Relaxed surfaces of ZrPa2N3 (P-3m1)

Miller indices refer to the conventional cell with roughly a = 3.4 Å, c = 8.7 Å. A slab's termination, or an adsorbate's site, needn't be the most stable one. Unless it was free, the lattice is the bulk crystal's, which may come from another functional.

A (10-12) slab (9 N, 6 Pa and 3 Zr atoms), relaxed in RPBE:
18
Lattice="3.409 0 0 0 10.3729 0 0 0 20.4961" pbc="T T F"
N 0 3.504 7.668
Pa 1.705 1.719 7.808
N 0 10.334 7.798
Pa 1.705 5.305 7.859
N 0 7.03 7.869
Zr 1.705 8.677 8.076
N 1.705 1.825 10.248
Pa 0 3.568 10.204
N 1.705 5.409 10.233
Zr 0 7.012 10.248
Pa 0 0.083 10.292
N 1.705 8.615 10.263
Zr 1.705 5.347 12.42
N 0 6.994 12.627
Pa 1.705 8.719 12.637
Pa 1.705 1.931 12.688
N 0 3.69 12.698
N 0 0.147 12.828

A (10-12) slab with N added as an adsorbate (19 N, 12 Pa and 6 Zr atoms), relaxed in RPBE with the first 24 atoms held:
37
Lattice="6.818 0 0 0 10.3729 0 0 0 20.4961" pbc="T T F"
N 0 3.504 6.418
N 3.409 3.504 6.418
N 0 10.334 6.548
N 3.409 10.334 6.548
Pa 1.705 1.719 6.558
Pa 5.114 1.719 6.558
Pa 1.705 5.305 6.609
Pa 5.114 5.305 6.609
N 0 7.03 6.619
N 3.409 7.03 6.619
Zr 1.705 8.677 6.826
Zr 5.114 8.677 6.826
Pa 0 0.083 9.042
Pa 3.409 0.083 9.042
N 1.705 1.825 8.998
N 5.114 1.825 8.998
Pa 0 3.568 8.954
Pa 3.409 3.568 8.954
N 1.705 5.409 8.983
N 5.114 5.409 8.983
Zr 0 7.012 8.998
Zr 3.409 7.012 8.998
N 1.705 8.615 9.013
N 5.114 8.615 9.013
N 0 3.852 11.194
Zr 1.735 5.354 11.15
Zr 5.083 5.353 11.15
N 0 10.113 11.331
N 3.409 6.94 11.405
N 0 6.997 11.367
Pa 1.737 8.642 11.404
Pa 5.081 8.642 11.404
N 3.409 3.71 11.455
N 3.409 0.024 11.574
Pa 1.638 1.932 11.616
Pa 5.18 1.932 11.616
N 0 1.84 12.926

A (10-12) slab (18 N, 12 Pa and 6 Zr atoms), relaxed in RPBE with the first 24 atoms held:
36
Lattice="6.818 0 0 0 10.3729 0 0 0 20.4961" pbc="T T F"
N 0 3.504 6.418
N 3.409 3.504 6.418
N 0 10.334 6.548
N 3.409 10.334 6.548
Pa 1.705 1.719 6.558
Pa 5.114 1.719 6.558
Pa 1.705 5.305 6.609
Pa 5.114 5.305 6.609
N 0 7.03 6.619
N 3.409 7.03 6.619
Zr 1.705 8.677 6.826
Zr 5.114 8.677 6.826
Pa 0 0.083 9.042
Pa 3.409 0.083 9.042
N 1.705 1.825 8.998
N 5.114 1.825 8.998
Pa 0 3.568 8.954
Pa 3.409 3.568 8.954
N 1.705 5.409 8.983
N 5.114 5.409 8.983
Zr 0 7.012 8.998
Zr 3.409 7.012 8.998
N 1.705 8.615 9.013
N 5.114 8.615 9.013
Zr 1.705 5.35 11.173
Zr 5.113 5.35 11.173
Pa 1.704 1.934 11.439
Pa 5.114 1.934 11.439
N 0 3.698 11.447
N 3.409 3.698 11.447
N 0 7.002 11.377
N 3.409 7.002 11.377
Pa 1.705 8.72 11.388
Pa 5.114 8.72 11.388
N 0 0.152 11.578
N 3.409 0.152 11.577
